Relaxed surfaces of Ho3Cu2Ga3 (Cmcm)

Miller indices refer to the conventional cell with roughly a = 4.3 Å, b = 10.3 Å, c = 14.4 Å. A slab's termination, or an adsorbate's site, needn't be the most stable one. Unless it was free, the lattice is the bulk crystal's, which may come from another functional.

A (010) slab (8 Cu, 12 Ga and 12 Ho atoms), relaxed in RPBE:
32
Lattice="4.351 0 0 0 14.5991 0 0 0 23.7879" pbc="T T F"
Ho 0 1.528 7.776
Ho 0 5.771 7.776
Ga 2.175 7.852 8.035
Ga 2.175 14.047 8.035
Ho 2.175 10.949 8.124
Ga 2.175 3.65 8.266
Cu 0 8.801 8.797
Cu 0 13.097 8.797
Cu 2.175 1.502 9.79
Cu 2.175 5.798 9.79
Ga 0 10.949 10.222
Ho 0 3.65 10.475
Ga 0 0.57 10.678
Ga 0 6.73 10.678
Ho 2.175 8.938 10.99
Ho 2.175 12.96 10.99
Ho 2.175 1.639 12.798
Ho 2.175 5.661 12.798
Ga 0 7.869 13.11
Ga 0 14.029 13.11
Ho 0 10.949 13.313
Ga 0 3.65 13.566
Cu 2.175 8.801 13.998
Cu 2.175 13.097 13.998
Cu 0 1.502 14.991
Cu 0 5.798 14.991
Ga 2.175 10.949 15.522
Ho 2.175 3.65 15.664
Ga 2.175 0.552 15.753
Ga 2.175 6.747 15.753
Ho 0 8.828 16.012
Ho 0 13.071 16.012

A (010) slab with CO added as an adsorbate (1 C, 16 Cu, 24 Ga, 24 Ho and 1 O atoms), relaxed in RPBE with the first 32 atoms held:
66
Lattice="8.7019 0 0 0 14.5991 0 0 0 23.7879" pbc="T T F"
Ho 0 1.528 6.526
Ho 4.351 1.528 6.526
Ho 0 5.771 6.526
Ho 4.351 5.771 6.526
Ga 2.175 7.852 6.785
Ga 6.526 7.852 6.785
Ga 2.175 14.047 6.785
Ga 6.526 14.047 6.785
Ho 2.175 10.949 6.874
Ho 6.526 10.949 6.874
Ga 2.175 3.65 7.016
Ga 6.526 3.65 7.016
Cu 0 8.801 7.547
Cu 4.351 8.801 7.547
Cu 0 13.097 7.547
Cu 4.351 13.097 7.547
Cu 2.175 1.502 8.54
Cu 6.526 1.502 8.54
Cu 2.175 5.798 8.54
Cu 6.526 5.798 8.54
Ga 0 10.949 8.972
Ga 4.351 10.949 8.972
Ho 0 3.65 9.225
Ho 4.351 3.65 9.225
Ga 0 0.57 9.428
Ga 4.351 0.57 9.428
Ga 0 6.73 9.428
Ga 4.351 6.73 9.428
Ho 2.175 8.938 9.74
Ho 6.526 8.938 9.74
Ho 2.175 12.96 9.74
Ho 6.526 12.96 9.74
Ho 2.177 1.649 11.533
Ho 6.525 1.65 11.534
Ho 2.175 5.657 11.531
Ho 6.527 5.656 11.531
Ga 0 7.863 11.861
Ga 4.352 7.876 11.851
Ga -0.001 14.039 11.858
Ga 4.35 14.024 11.853
Ho 4.354 10.946 12.032
Ho 8.7 10.957 12.02
Ga 0 3.648 12.297
Ga 4.351 3.657 12.31
Cu 2.157 8.799 12.736
Cu 6.545 8.801 12.738
Cu 2.156 13.094 12.76
Cu 6.545 13.095 12.76
Cu 0 1.522 13.734
Cu 4.351 1.522 13.729
Cu 0.001 5.774 13.73
Cu 4.352 5.8 13.73
Ga 2.19 10.927 14.186
Ga 6.513 10.928 14.195
Ho 2.171 3.655 14.406
Ho 6.532 3.655 14.407
Ga 2.182 0.574 14.477
Ga 6.521 0.576 14.479
Ga 2.162 6.744 14.473
Ga 6.541 6.744 14.474
Ho 4.352 8.796 14.735
Ho 4.353 13.11 14.719
Ho 8.701 13.11 14.834
Ho 0.001 8.885 14.852
C 0.026 10.838 16.12
O 0.034 11.862 16.813

A (010) slab with CO added as an adsorbate (1 C, 16 Cu, 24 Ga, 24 Ho and 1 O atoms), relaxed in RPBE with the first 32 atoms held:
66
Lattice="8.7019 0 0 0 14.5991 0 0 0 23.7879" pbc="T T F"
Ho 0 1.528 6.526
Ho 4.351 1.528 6.526
Ho 0 5.771 6.526
Ho 4.351 5.771 6.526
Ga 2.175 7.852 6.785
Ga 6.526 7.852 6.785
Ga 2.175 14.047 6.785
Ga 6.526 14.047 6.785
Ho 2.175 10.949 6.874
Ho 6.526 10.949 6.874
Ga 2.175 3.65 7.016
Ga 6.526 3.65 7.016
Cu 0 8.801 7.547
Cu 4.351 8.801 7.547
Cu 0 13.097 7.547
Cu 4.351 13.097 7.547
Cu 2.175 1.502 8.54
Cu 6.526 1.502 8.54
Cu 2.175 5.798 8.54
Cu 6.526 5.798 8.54
Ga 0 10.949 8.972
Ga 4.351 10.949 8.972
Ho 0 3.65 9.225
Ho 4.351 3.65 9.225
Ga 0 0.57 9.428
Ga 4.351 0.57 9.428
Ga 0 6.73 9.428
Ga 4.351 6.73 9.428
Ho 2.175 8.938 9.74
Ho 6.526 8.938 9.74
Ho 2.175 12.96 9.74
Ho 6.526 12.96 9.74
Ho 2.189 1.633 11.531
Ho 6.515 1.637 11.538
Ho 2.153 5.647 11.534
Ho 6.537 5.658 11.523
Ga 0.002 14.02 11.838
Ga 4.352 14.023 11.849
Ga 0.001 7.827 11.872
Ga 4.343 7.857 11.878
Ho 8.7 10.945 12.049
Ho 4.362 10.955 12.053
Ga 0.001 3.628 12.326
Ga 4.355 3.65 12.303
Cu 6.529 8.819 12.733
Cu 2.178 8.862 12.716
Cu 2.178 13.096 12.736
Cu 6.529 13.102 12.738
Cu 0.003 1.442 13.681
Cu 4.355 1.475 13.714
Cu 4.347 5.763 13.71
Cu 0.004 5.746 13.853
Ga 2.177 10.965 14.249
Ga 6.54 10.966 14.251
Ga 2.24 6.825 14.4
Ga 2.182 0.52 14.467
Ga 6.531 0.539 14.486
Ho 2.186 3.621 14.507
Ho 6.548 3.667 14.503
Ga 6.47 6.783 14.451
Ho 8.701 8.838 14.725
Ho 4.372 8.89 14.763
Ho 0.004 13.062 14.755
Ho 4.358 13.059 14.759
C 8.559 4.359 15.5
O 0.829 4.25 16.274
